Relaxed structures from a DFT study of the reaction O-H* + GaMe3 → O-GaMe2* + CH4 (first ligand exchange) on hydroxylated α-Al2O3(0001), with 15.3 bridging OH per nm²

They can include metastable forms and reference structures, such as a clean host or a free molecule. Learned potentials proposed many of the starting structures, and made any amorphous part.

A slab (Al49C2GaH26O84), relaxed in r2SCAN+rVV10 with the first 35 atoms held:
162
Lattice="12.5758 0 0 -6.2879 10.891 0 0 0 22.5" pbc="T T F"
Al 0.001 0 6
Al 8.085 1.556 6
Al 3.594 3.112 6
Al -0.897 4.668 6
Al 7.187 6.224 6
Al 2.696 7.78 6
Al -1.796 9.335 6
O 11.002 0.59 6.137
O 1.299 1.069 6.137
O 3.871 1.453 6.137
O 6.511 2.146 6.137
O 9.383 2.625 6.137
O -0.621 3.009 6.137
O 2.019 3.702 6.137
O 4.892 4.181 6.137
O 7.464 4.565 6.137
O -2.472 5.258 6.137
O 0.401 5.737 6.137
O 2.972 6.121 6.137
O 5.612 6.814 6.137
O -4.091 7.293 6.137
O -1.519 7.677 6.137
O 1.121 8.369 6.137
O 3.994 8.848 6.137
O 6.565 9.233 6.137
O -3.37 9.925 6.137
O -0.498 10.404 6.137
O 2.074 10.789 6.137
Al 5.391 1.038 7.002
Al 0.899 2.594 7.002
Al 8.984 4.149 7.002
Al 4.492 5.705 7.002
Al 0.001 7.261 7.002
Al -4.491 8.817 7.002
Al 3.594 10.373 7.002
Al 2.695 0.519 7.282
Al 10.78 2.073 7.28
Al 6.289 3.631 7.28
Al 1.798 5.189 7.281
Al -2.695 6.743 7.279
Al 5.39 8.299 7.281
Al 0.9 9.854 7.281
O 4.275 0.067 8.283
O 6.788 0.559 8.278
O 9.598 0.932 8.278
O -0.213 1.621 8.277
O 2.298 2.119 8.286
O 5.107 2.491 8.285
O 7.867 3.175 8.281
O 10.379 3.67 8.272
O 0.62 4.045 8.281
O 3.379 4.73 8.283
O 5.889 5.222 8.279
O 8.697 5.599 8.277
O -1.117 6.289 8.274
O 1.4 6.784 8.278
O 4.207 7.153 8.28
O 6.972 7.845 8.278
O -3.092 8.34 8.277
O -0.284 8.712 8.279
O 2.476 9.4 8.279
O 4.993 9.894 8.275
O -4.773 10.27 8.279
Al 0.001 0 9.149
Al -0.902 4.665 9.138
Al 7.188 6.222 9.148
Al 8.087 1.551 9.152
Al 3.597 3.112 9.155
Al 2.697 7.782 9.165
Al -1.796 9.333 9.153
Al 5.39 1.033 9.613
Al 0.898 2.598 9.616
Al 8.977 4.146 9.609
Al 4.491 5.707 9.609
Al -0.005 7.267 9.606
Al -4.491 8.817 9.61
Al 3.59 10.368 9.612
O -0.635 3.226 10.441
O 0.199 5.634 10.446
O 8.359 0.117 10.463
O 11.188 0.475 10.463
O 1.117 0.97 10.471
O 3.867 1.676 10.469
O 6.694 2.03 10.469
O 9.194 2.516 10.464
O 2.216 3.605 10.495
O 4.698 4.083 10.494
O 7.461 4.786 10.465
O -2.294 5.143 10.461
O 2.969 6.325 10.463
O 5.807 6.7 10.453
O 8.304 7.187 10.463
O -1.522 7.898 10.46
O 1.304 8.243 10.475
O 3.799 8.74 10.455
O 6.567 9.46 10.457
O -3.184 9.811 10.47
O -0.681 10.295 10.469
Al 2.697 0.508 11.391
Al 10.778 2.066 11.382
Al 6.3 3.624 11.386
Al 1.758 5.22 11.364
Al -2.688 6.738 11.388
Al 5.387 8.303 11.366
Al 0.91 9.841 11.39
Al 12.555 0.02 11.724
Al 8.063 1.568 11.725
Al 3.576 3.108 11.73
Al -0.929 4.673 11.7
Al 7.168 6.251 11.716
Al -1.809 9.348 11.725
Al 2.654 7.755 11.765
O 0.628 4.174 12.496
O 4.255 7.327 12.508
O 6.944 0.433 12.614
H 4.833 0.587 12.649
O 9.606 1.096 12.562
O -0.424 1.543 12.622
O 2.458 1.999 12.634
H 0.322 2.166 12.635
O 5.125 2.645 12.565
O 7.663 3.096 12.627
O -2.047 3.55 12.601
H 8.421 3.705 12.65
O 6.037 5.115 12.61
H 4.097 5.182 12.63
O 8.706 5.766 12.567
O -1.307 6.192 12.62
O 6.768 7.77 12.618
O -2.932 8.214 12.613
H 7.521 8.383 12.646
O -0.267 8.865 12.565
O 2.275 9.305 12.633
O 5.138 9.783 12.6
H 3.044 9.9 12.648
O -4.766 10.435 12.567
O -2.214 10.871 12.628
O 1.636 6.58 12.677
H -0.54 6.791 12.651
O 3.28 4.647 12.756
H 7.345 0.141 13.437
H 2.863 1.692 13.449
H -1.667 3.273 13.438
H 0.689 4.374 13.434
H 6.431 4.83 13.439
H 4.45 7.509 13.426
H -2.536 7.931 13.44
H 5.508 9.482 13.433
H 9.786 1.331 13.472
H 5.306 2.87 13.477
H 8.869 6.028 13.472
H -0.089 9.098 13.475
H -4.607 10.682 13.478
Ga 2.369 5.795 14.202
H 4.736 6.473 15.065
H 1.221 3.636 15.2
H 0.062 4.979 15.171
H 3.595 7.824 15.227
C 1.115 4.718 15.322
C 3.705 6.738 15.314
H 1.353 4.947 16.363
H 3.546 6.481 16.363

A slab (Al49C2GaH26O84), relaxed in r2SCAN+rVV10 with the first 35 atoms held:
162
Lattice="12.5758 0 0 -6.2879 10.891 0 0 0 22.5" pbc="T T F"
Al 0.001 0 6
Al 8.085 1.556 6
Al 3.594 3.112 6
Al -0.897 4.668 6
Al 7.187 6.224 6
Al 2.696 7.78 6
Al -1.796 9.335 6
O 11.002 0.59 6.137
O 1.299 1.069 6.137
O 3.871 1.453 6.137
O 6.511 2.146 6.137
O 9.383 2.625 6.137
O -0.621 3.009 6.137
O 2.019 3.702 6.137
O 4.892 4.181 6.137
O 7.464 4.565 6.137
O -2.472 5.258 6.137
O 0.401 5.737 6.137
O 2.972 6.121 6.137
O 5.612 6.814 6.137
O -4.091 7.293 6.137
O -1.519 7.677 6.137
O 1.121 8.369 6.137
O 3.994 8.848 6.137
O 6.565 9.233 6.137
O -3.37 9.925 6.137
O -0.498 10.404 6.137
O 2.074 10.788 6.137
Al 5.39 1.038 7.002
Al 0.899 2.594 7.002
Al 8.984 4.149 7.002
Al 4.492 5.705 7.002
Al 0.001 7.261 7.002
Al -4.49 8.817 7.002
Al 3.594 10.373 7.002
Al 2.695 0.519 7.282
Al 10.78 2.073 7.28
Al 6.289 3.631 7.281
Al 1.798 5.189 7.281
Al -2.695 6.743 7.278
Al 5.389 8.299 7.282
Al 0.9 9.854 7.281
O 4.275 0.067 8.284
O 6.787 0.559 8.278
O 9.598 0.932 8.278
O -0.213 1.621 8.278
O 2.298 2.12 8.287
O 5.107 2.491 8.285
O 7.867 3.175 8.281
O 10.379 3.67 8.272
O 0.619 4.045 8.281
O 3.379 4.73 8.284
O 5.889 5.222 8.28
O 8.697 5.599 8.277
O -1.117 6.289 8.274
O 1.4 6.784 8.279
O 4.207 7.153 8.28
O 6.972 7.845 8.278
O -3.092 8.34 8.277
O -0.284 8.712 8.28
O 2.476 9.4 8.279
O 4.993 9.894 8.275
O -4.773 10.27 8.279
Al 0.001 0 9.15
Al -0.902 4.665 9.139
Al 7.188 6.222 9.148
Al 8.087 1.551 9.152
Al 3.597 3.112 9.155
Al 2.697 7.782 9.165
Al -1.796 9.333 9.153
Al 5.39 1.033 9.613
Al 0.898 2.598 9.616
Al 8.977 4.146 9.61
Al 4.491 5.708 9.609
Al -0.005 7.267 9.606
Al -4.491 8.816 9.611
Al 3.59 10.367 9.612
O -0.636 3.226 10.441
O 0.199 5.634 10.446
O 8.359 0.117 10.463
O 11.188 0.475 10.463
O 1.117 0.97 10.471
O 3.867 1.676 10.469
O 6.694 2.031 10.468
O 9.193 2.516 10.464
O 2.215 3.605 10.496
O 4.698 4.083 10.495
O 7.461 4.786 10.465
O -2.294 5.143 10.462
O 2.969 6.325 10.464
O 5.806 6.7 10.453
O 8.304 7.187 10.464
O -1.522 7.898 10.461
O 1.304 8.243 10.475
O 3.799 8.739 10.456
O 6.567 9.46 10.458
O -3.184 9.811 10.47
O -0.681 10.295 10.469
Al 2.697 0.509 11.39
Al 10.778 2.066 11.382
Al 6.299 3.624 11.386
Al 1.758 5.22 11.365
Al -2.688 6.737 11.388
Al 5.387 8.304 11.367
Al 0.91 9.841 11.39
Al 12.554 0.02 11.724
Al 8.063 1.568 11.725
Al 3.575 3.109 11.73
Al -0.929 4.673 11.7
Al 7.168 6.251 11.717
Al -1.809 9.348 11.725
Al 2.654 7.756 11.765
O 0.629 4.174 12.497
O 4.256 7.327 12.508
O 6.942 0.434 12.613
H 4.834 0.586 12.648
O 9.606 1.096 12.563
O -0.424 1.543 12.622
O 2.458 1.998 12.634
H 0.322 2.166 12.636
O 5.125 2.644 12.565
O 7.663 3.096 12.628
O -2.047 3.551 12.601
H 8.42 3.706 12.65
O 6.036 5.115 12.61
H 4.097 5.181 12.63
O 8.705 5.766 12.568
O -1.307 6.191 12.62
O 6.768 7.77 12.618
O -2.932 8.214 12.613
H 7.521 8.383 12.647
O -0.267 8.864 12.564
O 2.275 9.305 12.634
O 5.138 9.783 12.6
H 3.044 9.901 12.649
O -4.766 10.435 12.567
O -2.214 10.871 12.628
O 1.637 6.581 12.678
H -0.541 6.791 12.651
O 3.28 4.646 12.756
H 7.339 0.145 13.438
H 2.865 1.688 13.447
H -1.667 3.274 13.439
H 0.69 4.374 13.435
H 6.43 4.831 13.439
H 4.451 7.507 13.426
H -2.536 7.931 13.441
H 5.507 9.482 13.434
H 9.786 1.331 13.472
H 5.305 2.865 13.478
H 8.868 6.028 13.473
H -0.085 9.093 13.475
H -4.607 10.68 13.478
Ga 2.371 5.795 14.203
H 4.746 6.454 15.058
H 1.212 3.64 15.198
H 0.063 4.992 15.175
H 3.616 7.812 15.236
C 1.114 4.723 15.323
C 3.718 6.725 15.314
H 1.355 4.947 16.364
H 3.562 6.461 16.361

A slab (Al49C2GaH26O84), relaxed in r2SCAN+rVV10 with the first 35 atoms held:
162
Lattice="12.5758 0 0 -6.2879 10.891 0 0 0 22.5" pbc="T T F"
Al 0.001 0 6
Al 8.085 1.556 6
Al 3.594 3.112 6
Al -0.897 4.668 6
Al 7.187 6.224 6
Al 2.696 7.78 6
Al -1.796 9.335 6
O 11.002 0.59 6.137
O 1.299 1.069 6.137
O 3.871 1.453 6.137
O 6.511 2.146 6.137
O 9.383 2.625 6.137
O -0.621 3.009 6.137
O 2.019 3.702 6.137
O 4.892 4.181 6.137
O 7.464 4.565 6.137
O -2.472 5.258 6.137
O 0.401 5.737 6.137
O 2.972 6.121 6.137
O 5.612 6.814 6.137
O -4.091 7.293 6.137
O -1.519 7.677 6.137
O 1.121 8.369 6.137
O 3.994 8.848 6.137
O 6.565 9.233 6.137
O -3.37 9.925 6.137
O -0.498 10.404 6.137
O 2.074 10.789 6.137
Al 5.391 1.038 7.002
Al 0.899 2.594 7.002
Al 8.984 4.149 7.002
Al 4.492 5.705 7.002
Al 0.001 7.261 7.002
Al -4.491 8.817 7.002
Al 3.594 10.373 7.002
Al 2.695 0.52 7.28
Al 10.779 2.075 7.28
Al 6.289 3.632 7.282
Al 1.798 5.19 7.282
Al -2.695 6.742 7.277
Al 5.387 8.298 7.282
Al 0.902 9.853 7.281
O 4.272 0.068 8.291
O 6.787 0.559 8.276
O 9.6 0.932 8.277
O -0.213 1.621 8.281
O 2.3 2.117 8.285
O 5.099 2.485 8.29
O 7.868 3.177 8.275
O 10.383 3.673 8.271
O 0.62 4.044 8.281
O 3.372 4.732 8.282
O 5.888 5.225 8.277
O 8.697 5.601 8.271
O -1.112 6.291 8.276
O 1.401 6.783 8.277
O 4.206 7.154 8.281
O 6.97 7.846 8.28
O -3.091 8.337 8.27
O -0.28 8.713 8.276
O 2.48 9.4 8.279
O 4.995 9.894 8.278
O -4.774 10.271 8.283
Al 8.088 1.553 9.149
Al -0.896 4.67 9.142
Al 7.184 6.217 9.148
Al -1.788 9.323 9.142
Al 3.588 3.123 9.157
Al 2.697 7.778 9.163
Al 6.283 10.889 9.155
Al 5.393 1.043 9.612
Al 0.892 2.608 9.612
Al 8.981 4.15 9.603
Al 4.485 5.716 9.623
Al 0.012 7.255 9.616
Al -4.507 8.804 9.599
Al 3.593 10.369 9.616
O -0.635 3.231 10.45
O -2.29 5.154 10.449
O -3.182 9.788 10.449
O 8.361 0.124 10.458
O 11.193 0.481 10.467
O 1.124 0.987 10.474
O 3.843 1.68 10.5
O 6.698 2.039 10.455
O 9.195 2.521 10.455
O 2.199 3.574 10.508
O 4.702 4.077 10.46
O 7.469 4.795 10.453
O 0.217 5.629 10.467
O 2.963 6.326 10.474
O 5.804 6.709 10.464
O 8.31 7.188 10.452
O -1.513 7.903 10.46
O 1.311 8.253 10.468
O 3.81 8.743 10.464
O 6.577 9.471 10.474
O -0.685 10.302 10.47
Al 2.699 0.458 11.277
Al 10.769 2.075 11.382
Al 6.306 3.65 11.383
Al 1.804 5.175 11.444
Al -2.687 6.75 11.379
Al 5.39 8.298 11.422
Al 0.919 9.848 11.386
Al 12.55 0.029 11.74
Al 8.057 1.582 11.72
Al 3.609 3.176 11.738
Al -0.944 4.69 11.692
Al 7.186 6.261 11.717
Al 2.7 7.783 11.741
Al -1.799 9.354 11.722
O 5.166 2.659 12.518
O 4.066 0.038 12.583
O 6.932 0.447 12.6
H 4.855 0.613 12.557
O 9.597 1.102 12.558
O -0.44 1.556 12.629
O 7.67 3.111 12.616
O 10.5 3.565 12.584
H 8.433 3.712 12.645
O 0.561 4.201 12.568
O 6.04 5.147 12.578
O 8.725 5.781 12.553
O -1.321 6.213 12.617
O 1.543 6.67 12.628
H -0.558 6.815 12.635
O 4.232 7.376 12.609
O 6.8 7.783 12.61
O -2.941 8.248 12.601
H 7.561 8.383 12.638
O -0.271 8.888 12.568
O 2.274 9.318 12.616
O 5.14 9.787 12.599
O -4.73 10.548 12.559
H 0.27 2.215 12.677
O 3.136 4.629 12.696
H 4.419 6.428 12.698
H 3.036 9.92 12.659
O 2.604 2.157 13.044
H 7.311 0.165 13.436
H 3.178 1.456 13.394
H 5.369 2.823 13.439
H -1.71 3.31 13.434
H -2.578 7.96 13.442
H 9.776 1.335 13.468
H 0.587 4.561 13.458
H 6.334 4.893 13.455
H 8.899 6.004 13.466
H 1.954 6.441 13.466
H -0.058 9.064 13.484
H 5.375 9.429 13.458
H -4.589 10.834 13.461
Ga 2.812 3.749 14.315
H 5.258 3.958 15.207
H 0.771 5.191 15.221
H 4.728 2.274 15.32
H 0.43 3.457 15.287
C 4.401 3.314 15.423
C 1.216 4.206 15.408
H 4.158 3.463 16.477
H 1.519 4.199 16.457
